Relaxed structures: Pmmn Cu3Ge(100) on Fm-3m Pb(111)

4 cells of Cu3Ge(100) on 9 of Pb(111), with [012] along [10-1]; the film is strained by +0.9% and +0.9% in the plane and −0.6% along its normal. The learned potential PET-MAD placed the film on the substrate, for up to three pairs of terminations. DFT then relaxed up to 6 Å on each side of the interface, with the rest of the substrate held and the rest of the film rigid, and the same atoms of each slab alone.

The interface (72 Cu, 24 Ge and 45 Pb atoms), relaxed in r2SCAN+rVV10:
141
Lattice="10.5272 0 0 -5.2636 9.1168 0 0 0 38.4" pbc="T T F"
Pb 0.012 2.028 6.981
Pb 3.521 2.028 6.981
Pb 7.03 2.028 6.981
Pb -1.743 5.067 6.981
Pb 1.766 5.067 6.981
Pb 5.275 5.067 6.981
Pb -3.498 8.106 6.981
Pb 0.012 8.106 6.981
Pb 3.521 8.106 6.981
Pb 0.001 0.002 9.736
Pb 3.51 0.002 9.736
Pb 7.019 0.002 9.736
Pb -1.753 3.041 9.736
Pb 1.756 3.041 9.736
Pb 5.265 3.041 9.736
Pb -3.508 6.08 9.736
Pb 0.001 6.08 9.736
Pb 3.51 6.08 9.736
Pb 1.754 1.013 12.66
Pb 5.264 1.013 12.66
Pb 8.773 1.013 12.66
Pb 0 4.052 12.66
Pb 3.509 4.052 12.66
Pb 7.018 4.052 12.66
Pb -1.755 7.091 12.66
Pb 1.754 7.091 12.66
Pb 5.264 7.091 12.66
Pb -0.056 2.043 15.448
Pb -3.604 8.137 15.442
Pb 3.468 2.073 15.495
Pb 6.955 2.057 15.488
Pb -1.815 5.133 15.459
Pb 1.707 5.081 15.508
Pb 5.218 5.11 15.501
Pb -0.036 8.157 15.479
Pb 3.449 8.151 15.488
Pb -1.65 3.13 18.321
Pb -1.933 9.095 18.348
Pb 3.393 6.151 18.436
Pb 10.492 0.029 18.47
Pb 1.662 3.039 18.476
Pb 5.11 3.254 18.548
Pb -0.066 6.137 18.454
Pb -3.491 6.157 18.509
Pb 1.695 9.023 18.57
Cu 1.544 0.693 20.938
Cu 9.389 0.678 21.016
Cu 0.228 2.936 20.994
Cu 2.887 2.935 21.036
Cu -1.105 5.231 21.013
Ge 1.524 5.201 21.017
Cu 4.196 5.198 21.015
Cu -2.413 7.485 20.961
Cu 0.213 7.519 21.007
Cu 2.847 7.519 20.989
Ge 5.451 7.456 21.049
Ge 4.185 0.68 21.068
Cu 6.789 0.673 21.146
Ge 8.055 2.916 21.09
Cu 6.792 5.172 21.097
Cu 5.498 2.928 21.17
Ge 0.255 1.417 23.061
Cu 2.821 1.39 23.098
Cu 8.115 1.421 23.145
Cu -1.093 3.692 23.103
Cu 1.507 3.699 23.105
Ge 4.18 3.733 23.126
Ge -2.377 6.012 23.09
Cu 0.215 5.955 23.11
Cu 2.825 5.964 23.118
Cu 5.445 5.978 23.135
Cu -3.745 8.25 23.085
Cu -1.136 8.239 23.087
Ge 1.565 8.242 23.113
Cu 4.145 8.232 23.108
Cu 5.452 1.384 23.199
Cu 6.804 3.686 23.18
Ge 4.12 0.632 25.2
Cu 1.533 0.664 25.171
Cu 6.841 0.654 25.193
Cu 9.447 0.657 25.174
Cu 0.244 2.936 25.168
Cu 2.85 2.936 25.169
Cu 5.481 2.945 25.198
Ge 8.098 2.922 25.207
Cu -1.1 5.217 25.172
Ge 1.496 5.198 25.202
Cu 4.19 5.223 25.19
Cu 6.808 5.233 25.187
Cu -2.391 7.503 25.172
Cu 0.216 7.501 25.169
Cu 2.856 7.495 25.183
Ge 5.458 7.49 25.191
Ge 0.246 1.434 27.225
Ge 4.194 3.713 27.225
Ge -2.385 5.993 27.225
Ge 1.562 8.272 27.225
Cu 2.84 1.407 27.251
Cu 5.465 1.409 27.259
Cu 8.093 1.421 27.251
Cu -1.115 3.688 27.259
Cu 1.514 3.7 27.251
Cu 6.787 3.686 27.251
Cu 0.208 5.966 27.251
Cu 2.833 5.967 27.259
Cu 5.461 5.979 27.251
Cu -3.747 8.246 27.259
Cu 4.155 8.245 27.251
Cu -1.118 8.259 27.251
Ge 4.122 0.638 29.324
Cu 6.808 0.629 29.292
Cu 1.515 0.686 29.292
Cu 9.47 0.685 29.276
Cu 0.229 2.909 29.292
Ge 8.07 2.917 29.324
Cu 2.89 2.964 29.276
Cu 5.463 2.966 29.292
Cu -1.117 5.245 29.292
Ge 1.491 5.197 29.324
Cu 4.176 5.188 29.292
Cu 6.838 5.243 29.276
Cu -2.403 7.467 29.292
Cu 0.259 7.522 29.276
Cu 2.831 7.524 29.292
Ge 5.438 7.476 29.324
Cu 2.835 1.441 31.326
Cu 5.483 1.422 31.331
Cu 8.122 1.401 31.322
Cu -1.097 3.701 31.331
Cu 1.543 3.68 31.322
Cu 6.783 3.721 31.326
Cu 0.204 6 31.326
Cu 2.851 5.981 31.331
Cu 5.49 5.959 31.322
Cu -1.089 8.239 31.322
Cu -3.728 8.26 31.331
Cu 4.151 8.279 31.326
Ge 0.239 1.433 31.476
Ge 4.187 3.713 31.476
Ge -2.393 5.992 31.476
Ge 1.555 8.271 31.476

The strained slab of Pmmn Cu3Ge(100) alone (72 Cu and 24 Ge atoms), relaxed in r2SCAN+rVV10:
96
Lattice="10.5272 0 0 -5.2636 9.1168 0 0 0 24" pbc="T T F"
Ge 4.149 0.654 6.715
Ge 8.096 2.933 6.715
Ge 1.516 5.212 6.715
Ge 5.464 7.492 6.715
Cu 1.539 0.658 6.854
Cu 6.791 0.688 6.857
Cu 9.413 0.658 6.854
Cu 2.832 2.938 6.854
Cu 5.487 2.937 6.854
Cu 0.211 2.967 6.857
Cu -1.093 5.217 6.854
Cu 4.159 5.247 6.857
Cu 6.78 5.218 6.854
Cu -2.419 7.526 6.857
Cu 0.203 7.494 6.854
Cu 2.855 7.497 6.854
Ge 0.243 1.44 8.854
Cu 2.85 1.383 8.9
Cu 5.442 1.402 8.919
Cu 8.093 1.454 8.906
Cu -1.138 3.68 8.919
Cu 1.513 3.733 8.906
Ge 4.191 3.719 8.854
Cu 6.797 3.664 8.9
Cu 0.217 5.942 8.901
Ge -2.389 5.998 8.854
Cu 2.809 5.96 8.918
Cu 5.46 6.012 8.906
Cu -3.77 8.239 8.919
Cu 4.165 8.221 8.901
Cu -1.118 8.291 8.906
Ge 1.559 8.278 8.854
Cu 2.851 2.947 10.95
Ge 4.133 0.65 10.997
Cu 1.538 0.675 10.956
Cu 6.815 0.666 10.956
Cu 9.431 0.668 10.95
Cu 0.235 2.945 10.957
Ge 8.081 2.929 10.997
Cu 5.487 2.955 10.956
Cu -1.093 5.233 10.956
Ge 1.502 5.208 10.997
Cu 4.183 5.224 10.956
Cu 6.798 5.227 10.95
Cu -2.396 7.504 10.956
Cu 0.219 7.506 10.95
Cu 2.854 7.513 10.956
Ge 5.449 7.487 10.997
Ge 0.246 1.439 13.005
Cu 2.839 1.412 13.031
Cu 5.464 1.414 13.039
Cu 8.093 1.426 13.031
Cu -1.115 3.693 13.039
Cu 1.513 3.705 13.031
Ge 4.194 3.719 13.005
Cu 6.787 3.692 13.031
Ge -2.386 5.998 13.005
Cu 0.207 5.971 13.031
Cu 2.832 5.972 13.039
Cu 5.461 5.985 13.031
Cu 4.155 8.25 13.031
Cu -3.747 8.252 13.039
Cu -1.119 8.264 13.031
Ge 1.562 8.277 13.005
Ge 4.122 0.643 15.104
Cu 6.808 0.634 15.072
Cu 1.515 0.692 15.072
Cu 9.47 0.69 15.056
Cu 0.228 2.914 15.072
Ge 8.07 2.923 15.104
Cu 2.89 2.969 15.056
Cu 5.462 2.971 15.072
Cu -1.117 5.25 15.072
Ge 1.49 5.202 15.104
Cu 4.176 5.193 15.072
Cu 6.838 5.248 15.056
Cu -2.403 7.472 15.072
Cu 0.258 7.527 15.056
Cu 2.831 7.529 15.072
Ge 5.438 7.481 15.104
Cu 2.835 1.447 17.106
Cu 5.483 1.427 17.111
Cu 8.122 1.406 17.102
Cu -1.097 3.707 17.111
Cu 1.542 3.685 17.102
Cu 6.783 3.726 17.106
Cu 0.203 6.005 17.106
Cu 2.851 5.986 17.111
Cu 5.49 5.965 17.102
Cu -1.09 8.244 17.102
Cu -3.729 8.265 17.111
Cu 4.151 8.284 17.106
Ge 0.239 1.439 17.256
Ge 4.187 3.718 17.256
Ge -2.393 5.997 17.256
Ge 1.555 8.276 17.256
